Relaxed structures from a DFT study of interstitial H in amorphous In-Ga oxide (In:Ga = 1:2)

They can include metastable forms and reference structures, such as a clean host or a free molecule. Learned potentials proposed many of the starting structures, and made any amorphous part.

A periodic cell (Ga48HIn24O108, charge +1), relaxed in r2SCAN:
181
Lattice="13.0972 0 0 0 13.0972 0 0 0 13.0972" pbc="T T T"
O 0.94 5.958 0.182
O 3.138 9.092 0.331
Ga 10.212 11.206 0.325
O 8.33 10.876 0.436
Ga 13.008 1.771 0.496
O 0.589 10.445 0.521
O 11.147 12.78 0.629
Ga 2.621 3.247 0.804
In 4.473 0.166 0.852
O 3.804 5.924 0.937
Ga 8.496 6.079 0.958
O 5.745 11.583 0.974
O 6.784 5.68 1.084
O 12.634 8.061 1.183
O 6.233 1.482 1.298
Ga 11.165 4.209 1.314
O 0.686 0.453 1.463
O 3.122 1.61 1.506
O 11.552 2.434 1.482
O 9.072 7.806 1.635
O 9.422 4.657 1.757
In 10.031 1.035 1.897
Ga 0.148 6.478 1.866
In 12.785 11.796 1.999
In 1.812 9.167 2.085
Ga 7.042 10.881 2.071
In 10.981 8.674 2.327
O 10.902 10.793 2.27
O 2.401 4.093 2.446
O 12.529 4.866 2.418
O 6.79 9.073 2.398
O 3.224 12.205 2.37
Ga 3.118 5.837 2.603
O 1.734 7.09 2.609
Ga 2.081 0.525 2.725
Ga 6.701 2.066 2.943
O 8.518 1.607 3.232
O 3.583 9.44 3.178
Ga 8.2 8.234 3.319
O 0.56 10.242 3.341
O 8.219 11.855 3.275
O 6.785 3.831 3.379
Ga 8.461 4.623 3.406
O 11.774 7.161 3.497
O 10.963 0.073 3.555
O 4.479 6.345 3.734
In 5.199 8.322 3.749
Ga 3.929 11.169 3.698
O 8.343 6.388 3.783
O 5.749 11.152 3.815
Ga 10.018 11.441 3.851
O 0.521 12.798 3.887
O 9.612 9.345 4.014
O 0.29 2.592 4.112
Ga 2.289 3.136 4.126
Ga 12.979 4.385 4.144
O 5.874 0.953 4.17
O 2.666 1.29 4.309
Ga 6.835 12.441 4.475
Ga 12.38 1.041 4.59
O 4.09 3.29 4.576
O 9.586 3.895 4.613
O 1.593 4.816 4.805
In 5.434 4.784 4.82
Ga 1.022 11.269 4.818
Ga 9.139 2.103 4.895
O 7.031 8.13 4.861
Ga 4.316 1.537 5.237
Ga 11.263 6.787 5.186
O 2.846 11.389 5.205
O 10.91 1.986 5.443
O 11.939 5.063 5.504
Ga 7.963 6.629 5.701
O 10.609 11.355 5.662
O 4.863 9.021 5.816
O 7.167 4.996 5.932
O 9.68 7.147 6.073
O 2.069 7.915 6.059
O 7.892 2.142 6.229
Ga 10.86 3.711 6.209
O 11.963 8.167 6.245
In 10.031 9.326 6.216
O 7.383 12.627 6.184
O 4.607 0.052 6.403
O 12.812 0.42 6.372
In 2.435 5.838 6.399
O 0.509 10.55 6.422
O 4.445 5.632 6.486
Ga 6.57 9.063 6.526
Ga 0.518 8.734 6.574
O 8.095 10.095 6.586
O 5.35 2.484 6.769
Ga 3.317 11.984 6.946
Ga 11.32 12.511 6.947
Ga 6.43 0.989 6.956
O 2.317 2.251 6.979
Ga 3.501 8.766 6.952
Ga 7.701 3.727 7.269
O 9.491 4.369 7.309
O 7.187 7.471 7.332
Ga 1.055 1.087 7.539
Ga 7.455 11.47 7.722
O 10.341 0.732 7.819
O 11.904 3.28 7.824
O 3.359 10.349 7.939
O 1.866 12.576 7.92
In 3.847 2.855 8.175
O 1.573 5.074 8.15
In 5.5 6.26 8.231
O 6.154 10.172 8.209
O 3.636 7.519 8.322
O 10.115 9.095 8.338
O 11.821 5.937 8.374
O 6.598 0 8.538
O 0.672 8.725 8.496
O 11.844 11.619 8.477
Ga 12.986 4.544 8.654
O 6.935 4.801 8.653
Ga 10.076 5.296 8.718
In 0.686 10.959 8.666
O 7.714 2.509 8.821
Ga 11.503 1.744 8.85
O 4.326 4.698 9.145
In 8.26 8.222 9.12
O 8.714 11.737 9.099
In 8.694 0.776 9.215
O 0.191 1.427 9.197
In 11.724 7.873 9.179
Ga 4.786 10.588 9.401
O 4.101 12.393 9.567
O 9.702 6.8 9.704
O 5.067 2.114 9.803
Ga 2.637 4.939 9.773
O 6.492 7.397 9.773
In 2.3 8.151 9.8
In 10.44 10.716 9.787
Ga 6.514 3.476 9.866
O 2.473 3.122 10.102
Ga 5.671 0.175 10.27
O 10.325 1.673 10.309
O 9.984 4.398 10.364
O 11.995 9.541 10.437
H 10.171 3.449 10.543
O 13.087 4.043 10.469
O 4.14 9.242 10.589
O 1.527 11.143 10.576
O 1.841 6.236 10.724
O 8.684 9.537 10.791
Ga 2.747 12.487 10.831
Ga 0.815 2.256 10.886
O 5.906 11.298 10.925
O 7.471 0.461 11.022
Ga 5.486 7.929 11.12
O 12.007 6.828 11.188
Ga 3.796 2.232 11.291
In 7.916 11.466 11.344
O 2.273 1.047 11.358
Ga 10.334 5.916 11.465
O 10.046 12.014 11.543
O 4.466 6.505 11.566
O 1.387 8.617 11.632
O 6.668 3.651 11.691
Ga 13.091 5.331 11.847
O 12.442 1.335 11.897
Ga 10.648 0.734 11.956
O 4.999 0.878 11.998
In 12.437 8.737 12.307
Ga 1.921 10.311 12.34
O 8.954 6.661 12.369
O 6.363 8.783 12.488
O 3.289 11.654 12.453
In 7.189 1.824 12.602
O 3.898 3.548 12.595
In 2.685 7.028 12.682
In 4.896 10.268 12.71
O 11.404 4.916 12.752
In 8.513 8.73 12.781
O 1.05 3.063 12.901
In 5.382 5.075 12.871
O 9.231 1.447 13.07
O 10.592 9.435 13.079

A periodic cell (Ga48HIn24O108, charge +1), relaxed in HSE06:
181
Lattice="13.0972 0 0 0 13.0972 0 0 0 13.0972" pbc="T T T"
O 0.948 5.951 0.154
O 3.148 9.067 0.313
Ga 10.205 11.211 0.324
O 8.327 10.883 0.434
Ga 13.012 1.759 0.499
O 0.603 10.4 0.526
O 11.144 12.77 0.642
Ga 2.635 3.235 0.807
In 4.49 0.167 0.859
O 3.791 5.901 0.9
Ga 8.496 6.092 0.962
O 5.738 11.574 0.968
O 6.801 5.635 1.053
O 12.53 7.99 1.137
O 6.248 1.477 1.297
Ga 11.168 4.216 1.317
O 0.677 0.438 1.475
O 3.122 1.592 1.492
O 11.557 2.442 1.475
O 9.055 7.82 1.639
O 9.434 4.682 1.769
Ga 0.158 6.479 1.831
In 10.053 1.038 1.905
In 12.809 11.767 1.987
In 1.875 9.177 2.077
Ga 7.027 10.889 2.089
In 10.966 8.665 2.335
O 10.933 10.785 2.29
O 2.433 4.092 2.448
O 12.523 4.891 2.425
O 6.784 9.085 2.428
O 3.236 12.213 2.371
Ga 3.127 5.847 2.567
O 1.743 7.105 2.559
Ga 2.086 0.522 2.724
Ga 6.715 2.071 2.94
O 8.531 1.62 3.225
O 3.622 9.448 3.173
Ga 8.196 8.243 3.332
O 0.623 10.256 3.312
O 8.225 11.859 3.282
O 6.778 3.833 3.381
Ga 8.451 4.631 3.403
O 11.791 7.203 3.528
O 10.95 0.087 3.574
O 4.503 6.351 3.674
Ga 3.942 11.179 3.694
O 8.308 6.392 3.777
In 5.208 8.318 3.771
O 5.758 11.197 3.795
Ga 10.028 11.441 3.853
O 0.52 12.801 3.897
O 9.605 9.351 4.014
O 0.287 2.603 4.118
Ga 2.292 3.155 4.129
Ga 12.975 4.394 4.148
O 5.887 0.977 4.18
O 2.69 1.32 4.282
Ga 6.849 12.462 4.477
Ga 12.379 1.048 4.599
O 9.562 3.904 4.619
O 4.07 3.327 4.662
O 1.585 4.826 4.809
In 5.428 4.815 4.805
Ga 1.038 11.27 4.807
Ga 9.137 2.112 4.894
O 7.031 8.131 4.875
Ga 4.323 1.554 5.247
Ga 11.274 6.807 5.2
O 2.857 11.401 5.192
O 10.905 2.011 5.445
O 11.921 5.067 5.496
Ga 7.959 6.63 5.705
O 10.606 11.347 5.67
O 4.872 9.037 5.819
O 7.146 5.003 5.933
O 9.674 7.167 6.045
O 2.064 7.904 6.091
O 7.893 2.137 6.231
Ga 10.835 3.73 6.21
In 10.017 9.327 6.223
O 7.366 12.619 6.194
O 11.958 8.169 6.287
O 4.595 0.066 6.407
O 12.796 0.429 6.383
In 2.441 5.827 6.401
O 4.456 5.775 6.422
O 0.524 10.544 6.403
Ga 6.575 9.059 6.54
Ga 0.519 8.737 6.589
O 8.093 10.097 6.599
O 5.361 2.473 6.798
Ga 3.318 11.98 6.937
Ga 6.431 0.98 6.966
O 2.318 2.232 7.013
Ga 3.514 8.756 6.952
Ga 11.321 12.497 6.956
Ga 7.683 3.722 7.26
O 9.464 4.396 7.305
O 7.194 7.469 7.34
Ga 1.05 1.075 7.55
Ga 7.454 11.468 7.734
O 10.347 0.71 7.839
O 11.855 3.299 7.848
O 3.377 10.351 7.923
O 1.86 12.562 7.908
O 1.532 5.079 8.125
In 3.854 2.816 8.192
In 5.49 6.254 8.222
O 6.158 10.175 8.216
O 3.651 7.545 8.343
O 10.096 9.085 8.345
O 11.801 5.945 8.387
O 0.672 8.747 8.508
O 11.845 11.588 8.473
O 6.604 0.002 8.552
O 6.88 4.76 8.646
Ga 12.961 4.549 8.655
Ga 10.068 5.287 8.726
In 0.689 10.962 8.66
O 7.752 2.504 8.825
Ga 11.492 1.747 8.854
O 4.251 4.707 9.033
In 8.256 8.21 9.133
O 8.716 11.739 9.107
In 8.7 0.766 9.23
O 0.18 1.444 9.195
In 11.703 7.873 9.175
Ga 4.786 10.583 9.398
O 4.103 12.381 9.583
Ga 2.6 4.93 9.733
O 9.685 6.788 9.708
O 5.072 2.119 9.818
O 6.486 7.393 9.76
In 2.297 8.157 9.792
In 10.433 10.708 9.787
Ga 6.547 3.433 9.873
O 2.478 3.126 10.12
Ga 5.674 0.155 10.288
O 10.322 1.671 10.316
O 9.983 4.394 10.37
O 11.958 9.514 10.444
H 10.156 3.446 10.545
O 0.008 4.053 10.468
O 4.148 9.242 10.592
O 1.521 11.137 10.569
O 1.867 6.251 10.696
O 8.674 9.54 10.79
Ga 2.748 12.471 10.841
Ga 0.823 2.254 10.89
O 5.918 11.297 10.927
O 7.473 0.456 11.036
Ga 5.491 7.926 11.114
O 11.995 6.818 11.179
O 2.277 1.038 11.336
Ga 3.798 2.221 11.299
In 7.92 11.463 11.348
Ga 10.324 5.916 11.467
O 10.047 12.018 11.541
O 4.493 6.494 11.566
O 1.379 8.606 11.623
O 6.683 3.621 11.693
Ga 13.068 5.335 11.843
O 12.443 1.333 11.903
Ga 10.65 0.733 11.96
O 4.988 0.857 12
In 12.422 8.726 12.302
Ga 1.921 10.285 12.327
O 8.969 6.68 12.383
O 3.282 11.621 12.447
O 6.368 8.787 12.477
In 7.212 1.816 12.613
O 3.922 3.522 12.608
In 2.693 7.012 12.649
O 11.398 4.911 12.75
In 4.902 10.264 12.7
In 8.519 8.744 12.78
O 1.065 3.038 12.912
In 5.385 5.063 12.861
O 9.242 1.439 13.084
O 10.584 9.454 13.07

A periodic cell (Ga48In24O108), relaxed in r2SCAN:
180
Lattice="13.0972 0 0 0 13.0972 0 0 0 13.0972" pbc="T T T"
O 10.617 9.417 0.014
O 0.96 5.977 0.198
O 3.151 9.064 0.333
Ga 10.226 11.196 0.34
Ga 13.037 1.792 0.529
O 8.343 10.865 0.468
O 0.638 10.466 0.571
O 11.181 12.773 0.636
Ga 2.652 3.256 0.838
In 4.506 0.175 0.888
O 3.815 5.89 0.941
Ga 8.534 6.069 0.931
O 5.758 11.583 0.998
O 6.83 5.625 1.055
O 12.685 8.09 1.198
O 6.263 1.503 1.294
Ga 11.193 4.207 1.376
O 0.709 0.467 1.495
O 3.149 1.613 1.532
O 11.579 2.432 1.529
O 9.071 7.805 1.626
O 9.443 4.663 1.771
In 10.057 1.029 1.904
Ga 0.154 6.488 1.885
In 12.805 11.802 2.013
In 1.803 9.167 2.091
Ga 7.056 10.904 2.11
In 10.989 8.694 2.306
O 10.907 10.816 2.281
O 6.784 9.092 2.393
O 3.253 12.212 2.402
O 2.437 4.087 2.488
O 12.583 4.858 2.451
Ga 3.13 5.839 2.611
O 1.746 7.088 2.636
Ga 2.106 0.528 2.753
Ga 6.729 2.071 2.95
O 8.558 1.665 3.211
O 3.594 9.451 3.161
Ga 8.198 8.252 3.302
O 8.21 11.884 3.322
O 6.795 3.839 3.385
Ga 8.461 4.648 3.397
O 0.532 10.221 3.361
O 11.744 7.147 3.452
O 10.968 0.089 3.578
O 4.501 6.354 3.729
Ga 3.934 11.169 3.739
O 8.278 6.41 3.758
In 5.201 8.336 3.753
O 5.758 11.151 3.878
Ga 10.015 11.462 3.864
O 0.526 12.789 3.906
O 9.608 9.366 3.996
O 5.892 0.942 4.144
O 0.337 2.587 4.135
Ga 2.336 3.118 4.174
Ga 13.035 4.381 4.174
O 2.695 1.269 4.342
Ga 12.403 1.049 4.603
O 4.139 3.25 4.593
O 9.623 3.979 4.605
Ga 6.824 12.454 4.565
O 1.643 4.803 4.848
In 5.438 4.783 4.813
Ga 0.989 11.246 4.836
Ga 9.195 2.181 4.858
O 7.033 8.177 4.857
Ga 11.268 6.798 5.161
O 2.808 11.312 5.219
Ga 4.374 1.479 5.263
O 10.955 2.056 5.416
O 11.985 5.096 5.507
Ga 7.957 6.673 5.68
O 10.6 11.38 5.676
O 4.849 9.014 5.821
O 7.157 5.051 5.938
O 9.676 7.184 6.018
O 7.892 2.262 6.126
O 2.053 7.913 6.074
Ga 10.915 3.752 6.239
O 11.957 8.199 6.186
In 10.014 9.352 6.203
O 7.437 12.731 6.247
O 12.795 0.42 6.382
O 4.597 13.047 6.352
O 4.46 5.626 6.489
In 2.448 5.846 6.45
Ga 6.556 9.089 6.527
O 8.062 10.151 6.549
O 0.477 10.553 6.451
Ga 0.503 8.734 6.597
O 5.308 2.411 6.79
Ga 3.283 11.969 6.943
O 2.267 2.254 7
Ga 3.491 8.763 6.96
Ga 11.283 12.552 6.971
Ga 6.599 1.137 7.108
Ga 7.771 3.801 7.228
O 9.538 4.408 7.313
O 7.187 7.494 7.32
Ga 1.017 1.085 7.568
Ga 7.429 11.491 7.734
O 10.312 0.814 7.783
O 11.954 3.288 7.833
O 1.845 12.573 7.937
O 3.346 10.336 7.956
In 3.81 2.798 8.194
O 1.603 5.061 8.19
In 5.532 6.238 8.223
O 6.154 10.155 8.226
O 11.854 5.959 8.343
O 3.633 7.494 8.313
O 10.108 9.149 8.311
O 0.66 8.731 8.511
O 11.823 11.672 8.506
O 7.566 2.374 8.643
O 6.549 13.037 8.576
Ga 12.993 4.572 8.705
O 6.996 4.777 8.661
In 0.654 10.964 8.687
Ga 10.112 5.253 8.808
Ga 11.469 1.798 8.896
O 4.38 4.653 9.148
In 8.26 8.234 9.106
O 8.709 11.732 9.108
O 0.166 1.433 9.227
In 11.675 7.858 9.192
In 8.707 0.755 9.254
Ga 4.775 10.578 9.407
O 9.715 6.864 9.649
O 4.08 12.367 9.603
O 5.052 2.067 9.812
Ga 6.472 3.435 9.81
Ga 2.684 4.925 9.792
O 6.495 7.389 9.762
In 2.297 8.15 9.796
In 10.436 10.723 9.797
O 2.508 3.104 10.113
Ga 5.66 0.139 10.3
O 10.341 1.466 10.317
O 10.167 4.345 10.352
O 11.977 9.526 10.444
O 0.079 4.057 10.506
O 4.14 9.222 10.588
O 1.496 11.148 10.601
O 1.922 6.25 10.73
O 8.68 9.537 10.797
Ga 0.816 2.251 10.898
Ga 2.732 12.475 10.864
O 7.466 0.456 11.039
O 5.907 11.28 10.952
Ga 5.499 7.925 11.116
O 12.018 6.795 11.199
Ga 3.801 2.207 11.316
O 2.264 1.041 11.384
Ga 10.338 5.786 11.442
In 7.916 11.458 11.376
O 6.669 3.616 11.635
O 4.509 6.488 11.58
O 1.38 8.616 11.637
O 10.046 11.968 11.588
O 12.466 1.354 11.937
Ga 13.078 5.304 11.903
Ga 10.681 0.708 11.984
O 4.989 0.852 12.019
In 12.426 8.663 12.291
O 9.013 6.653 12.357
Ga 1.917 10.295 12.351
O 6.375 8.776 12.488
O 3.29 11.628 12.469
In 7.234 1.84 12.603
O 3.921 3.53 12.611
In 2.712 7.016 12.682
In 4.903 10.255 12.741
O 11.442 4.942 12.841
In 8.536 8.713 12.77
O 1.078 3.084 12.947
In 5.405 5.051 12.861
O 9.249 1.411 13.092

A periodic cell (Ga48HIn24O108, charge -1), relaxed in r2SCAN:
181
Lattice="13.0972 0 0 0 13.0972 0 0 0 13.0972" pbc="T T T"
O 10.576 9.379 0.044
O 0.852 6.052 0.228
Ga 10.228 11.183 0.305
O 3.088 9.122 0.395
O 8.34 10.855 0.393
Ga 13.016 1.82 0.511
O 0.557 10.47 0.506
O 11.17 12.766 0.621
Ga 2.663 3.302 0.818
In 4.506 0.224 0.924
O 3.763 5.937 0.951
Ga 8.44 6.072 0.997
O 5.726 11.573 1.032
O 6.71 5.761 1.135
O 0.792 0.431 1.243
O 12.698 8.16 1.295
O 6.281 1.444 1.37
Ga 11.108 4.201 1.352
O 11.52 2.425 1.482
O 3.156 1.698 1.599
O 9.02 7.798 1.634
In 9.994 1.018 1.848
O 9.366 4.655 1.797
Ga 7.131 10.827 1.917
In 12.796 11.835 1.931
Ga 0.086 6.501 1.962
In 1.671 9.193 2.16
In 10.922 8.699 2.322
O 10.86 10.821 2.265
O 12.51 4.839 2.43
O 6.75 9.083 2.401
O 3.258 12.275 2.378
O 2.442 4.163 2.461
Ga 3.127 5.918 2.638
Ga 2.053 0.563 2.688
O 1.687 7.094 2.699
Ga 6.713 2.009 3.041
O 8.558 1.645 3.214
O 8.136 11.788 3.224
Ga 8.143 8.204 3.318
O 3.429 9.46 3.27
O 6.744 3.803 3.392
O 11.659 7.089 3.417
O 0.457 10.343 3.428
Ga 8.425 4.575 3.471
O 10.823 0.098 3.588
O 0.544 12.896 3.62
O 4.451 6.399 3.835
O 8.25 6.361 3.798
In 5.149 8.456 3.784
Ga 3.777 11.208 3.761
Ga 9.954 11.436 3.835
O 0.269 2.546 3.925
Ga 2.304 3.147 4.044
O 9.557 9.309 3.99
O 5.567 11.001 4.019
Ga 12.933 4.298 4.16
O 5.989 0.91 4.325
O 2.575 1.317 4.366
Ga 6.737 12.303 4.423
Ga 12.388 0.998 4.517
O 4.093 3.25 4.642
O 9.631 3.839 4.591
In 5.415 4.769 4.849
Ga 9.302 2.005 4.865
O 1.549 4.71 4.871
O 7.005 8.185 4.885
Ga 0.791 11.487 4.947
Ga 11.218 6.728 5.139
O 2.695 11.581 5.223
O 11.071 2.023 5.468
O 11.927 5.038 5.518
Ga 4.005 1.626 5.561
Ga 7.909 6.605 5.719
O 10.38 11.272 5.668
O 7.174 4.937 5.903
O 4.779 8.936 5.873
O 12.734 12.816 5.866
O 9.643 7.122 6.048
O 2.038 7.775 6.133
O 11.958 8.145 6.085
O 7.4 12.395 6.116
In 10.028 9.258 6.2
O 8.151 1.958 6.284
Ga 10.827 3.715 6.283
O 4.647 0.104 6.438
In 2.437 5.709 6.458
O 0.62 10.415 6.49
H 0.394 2.068 6.552
Ga 0.485 8.623 6.62
Ga 6.477 9.02 6.575
Ga 6.53 0.906 6.707
O 4.432 5.351 6.679
O 5.814 2.637 6.844
Ga 11.294 12.369 6.888
Ga 3.399 8.765 6.994
O 8.108 9.829 6.972
Ga 3.294 12.048 6.95
O 2.97 2.249 7.12
Ga 7.619 3.614 7.259
O 9.416 4.448 7.25
O 7.08 7.39 7.314
Ga 1.338 1.431 7.587
O 10.47 0.686 7.727
Ga 7.416 11.443 7.754
O 1.839 12.757 7.826
O 3.214 10.388 7.937
O 11.736 3.324 7.972
O 5.986 10.257 8.138
O 1.502 5.009 8.201
In 4.43 3.146 8.275
O 10.275 9.132 8.315
O 6.673 0.061 8.433
O 11.76 5.943 8.428
In 5.52 6.282 8.365
O 3.657 7.553 8.366
O 0.625 8.638 8.54
O 11.906 11.61 8.471
In 0.786 11.013 8.573
Ga 12.896 4.541 8.741
O 7.053 4.872 8.7
Ga 9.978 5.33 8.717
Ga 11.589 1.668 8.856
O 7.948 2.607 8.91
In 8.299 8.35 8.984
In 8.74 0.765 9.093
O 8.735 11.717 9.083
O 0.311 1.564 9.228
In 11.72 7.866 9.278
O 4.316 4.875 9.38
Ga 4.728 10.612 9.439
O 4.084 12.392 9.567
O 9.671 6.909 9.66
Ga 2.558 4.927 9.818
O 6.535 7.555 9.776
In 2.273 8.14 9.822
In 10.507 10.74 9.783
O 4.983 1.969 9.862
Ga 5.686 0.242 10.181
O 10.398 1.39 10.24
Ga 7.734 3.944 10.158
O 2.453 3.176 10.265
O 9.58 4.461 10.356
O 13.046 4.093 10.549
O 11.976 9.53 10.541
O 1.529 11.172 10.538
O 4.102 9.265 10.618
O 1.834 6.272 10.773
O 8.695 9.553 10.756
Ga 2.739 12.524 10.847
Ga 0.842 2.307 10.948
O 5.902 11.292 10.909
O 7.474 0.453 10.955
Ga 5.501 8 11.136
Ga 3.825 2.232 11.3
O 11.912 6.809 11.257
In 7.925 11.483 11.272
O 2.292 1.06 11.444
Ga 10.216 5.867 11.44
O 4.495 6.594 11.635
O 10.067 11.949 11.574
O 1.373 8.643 11.655
O 6.919 3.726 11.793
Ga 10.669 0.711 11.942
O 12.438 1.414 11.915
Ga 13.001 5.329 11.943
O 5.058 0.876 12.088
Ga 1.906 10.33 12.347
O 8.862 6.631 12.38
In 12.439 8.708 12.372
O 6.363 8.845 12.518
O 3.268 11.658 12.453
In 7.129 1.772 12.582
O 3.999 3.527 12.65
In 2.658 7.069 12.714
In 8.514 8.704 12.715
In 4.865 10.304 12.734
O 11.304 4.901 12.778
In 5.396 5.108 12.863
O 9.201 1.362 13.032
O 1.06 3.148 12.964

A periodic cell (Ga48HIn24O108, charge -1), relaxed in HSE06:
181
Lattice="13.0972 0 0 0 13.0972 0 0 0 13.0972" pbc="T T T"
O 10.557 9.384 0.038
O 0.85 6.037 0.202
Ga 10.215 11.178 0.317
O 3.085 9.075 0.377
O 8.327 10.852 0.42
Ga 13.025 1.807 0.502
O 0.581 10.442 0.54
O 11.164 12.752 0.625
Ga 2.671 3.308 0.828
O 3.716 5.863 0.899
In 4.551 0.243 0.981
Ga 8.437 6.068 0.987
O 5.72 11.564 1.027
O 6.715 5.726 1.106
O 12.622 8.118 1.246
O 0.781 0.424 1.259
Ga 11.115 4.202 1.341
O 6.308 1.468 1.372
O 11.532 2.43 1.47
O 3.157 1.696 1.589
O 9.003 7.791 1.636
O 9.376 4.66 1.788
In 10.015 1.025 1.857
Ga 0.087 6.513 1.935
In 12.807 11.826 1.942
Ga 7.1 10.836 1.97
In 1.711 9.213 2.151
In 10.904 8.685 2.32
O 10.883 10.806 2.275
O 12.488 4.871 2.434
O 6.745 9.083 2.432
O 3.277 12.297 2.384
O 2.442 4.163 2.474
Ga 3.12 5.923 2.594
O 1.694 7.118 2.644
Ga 2.059 0.572 2.686
Ga 6.732 2.034 3.042
O 8.57 1.645 3.224
O 8.146 11.806 3.24
Ga 8.137 8.192 3.33
O 3.466 9.483 3.251
O 6.756 3.821 3.403
O 0.512 10.364 3.418
Ga 8.441 4.582 3.46
O 11.71 7.144 3.457
O 10.847 0.095 3.569
O 0.556 12.914 3.631
O 4.479 6.41 3.727
O 8.283 6.355 3.802
In 5.146 8.441 3.787
Ga 3.807 11.225 3.756
Ga 9.962 11.435 3.827
O 0.259 2.57 3.96
O 9.548 9.299 3.974
O 5.606 11.069 3.96
Ga 2.299 3.181 4.071
Ga 12.927 4.323 4.16
O 5.956 0.947 4.293
O 2.605 1.361 4.34
Ga 6.752 12.364 4.437
Ga 12.382 1.005 4.524
O 9.621 3.843 4.597
O 4.068 3.324 4.732
In 5.418 4.83 4.82
Ga 9.275 2.025 4.884
O 1.536 4.745 4.877
O 6.978 8.114 4.883
Ga 0.818 11.505 4.942
Ga 11.243 6.763 5.16
O 2.723 11.611 5.211
O 11.044 2.019 5.476
O 11.909 5.048 5.512
Ga 4.019 1.648 5.553
O 10.413 11.26 5.646
Ga 7.927 6.601 5.729
O 7.145 4.963 5.929
O 4.803 9.004 5.86
O 12.734 12.819 5.867
O 9.652 7.143 6.031
O 7.38 12.478 6.132
O 2.046 7.788 6.162
O 11.951 8.161 6.162
In 9.988 9.27 6.2
O 8.112 2.001 6.285
Ga 10.818 3.722 6.277
O 4.642 0.135 6.455
O 4.463 5.643 6.54
In 2.448 5.72 6.459
O 0.671 10.428 6.483
H 0.361 2.051 6.558
Ga 0.498 8.645 6.629
Ga 6.507 9.03 6.556
Ga 6.516 0.934 6.779
O 8.073 9.962 6.751
O 5.784 2.649 6.912
Ga 3.301 12.053 6.947
Ga 11.291 12.364 6.88
Ga 3.439 8.76 6.991
O 2.942 2.225 7.125
Ga 7.603 3.632 7.274
O 9.414 4.454 7.252
O 7.145 7.442 7.345
Ga 1.315 1.408 7.582
Ga 7.428 11.449 7.734
O 10.472 0.663 7.751
O 1.84 12.744 7.83
O 3.283 10.397 7.916
O 11.72 3.332 7.982
O 1.497 4.998 8.177
O 6.069 10.208 8.197
In 5.534 6.272 8.318
O 10.156 9.112 8.323
In 4.377 2.999 8.357
O 11.757 5.938 8.439
O 3.676 7.595 8.394
O 11.878 11.541 8.439
O 6.671 0.047 8.469
O 0.611 8.661 8.547
In 0.768 11.022 8.562
Ga 12.899 4.541 8.733
O 7.071 4.88 8.714
Ga 9.988 5.298 8.729
Ga 11.576 1.674 8.862
O 7.953 2.597 8.916
In 8.735 0.755 9.126
In 8.268 8.285 9.071
O 8.73 11.714 9.084
O 0.3 1.567 9.225
O 4.275 4.848 9.209
In 11.682 7.867 9.242
Ga 4.745 10.589 9.426
O 4.088 12.361 9.587
O 9.682 6.879 9.675
Ga 2.561 4.914 9.788
O 6.508 7.488 9.796
In 2.26 8.153 9.809
In 10.475 10.726 9.774
O 5.002 1.917 9.935
Ga 5.69 0.18 10.238
Ga 7.738 3.932 10.16
O 10.396 1.378 10.251
O 2.491 3.164 10.268
O 9.578 4.451 10.366
O 13.086 4.096 10.539
O 11.911 9.491 10.527
O 1.5 11.154 10.516
O 4.109 9.262 10.623
O 1.873 6.279 10.734
O 8.664 9.54 10.783
Ga 2.727 12.482 10.843
Ga 0.858 2.298 10.942
O 5.913 11.296 10.922
O 7.484 0.433 10.987
Ga 5.475 7.979 11.14
O 11.908 6.794 11.24
In 7.928 11.469 11.295
O 2.289 1.031 11.417
Ga 3.826 2.177 11.353
Ga 10.208 5.871 11.436
O 4.498 6.554 11.632
O 1.343 8.628 11.64
O 10.06 11.936 11.575
O 6.922 3.699 11.789
O 12.44 1.408 11.912
Ga 12.98 5.324 11.931
Ga 10.67 0.697 11.952
O 5.06 0.832 12.134
In 12.402 8.68 12.348
Ga 1.892 10.289 12.344
O 8.873 6.648 12.386
O 3.242 11.599 12.43
O 6.341 8.836 12.512
In 7.149 1.766 12.588
O 4.019 3.489 12.666
In 2.65 7.044 12.683
In 8.492 8.712 12.747
In 4.862 10.304 12.728
O 11.299 4.891 12.764
In 5.391 5.083 12.857
O 9.214 1.358 13.05
O 1.081 3.121 12.961
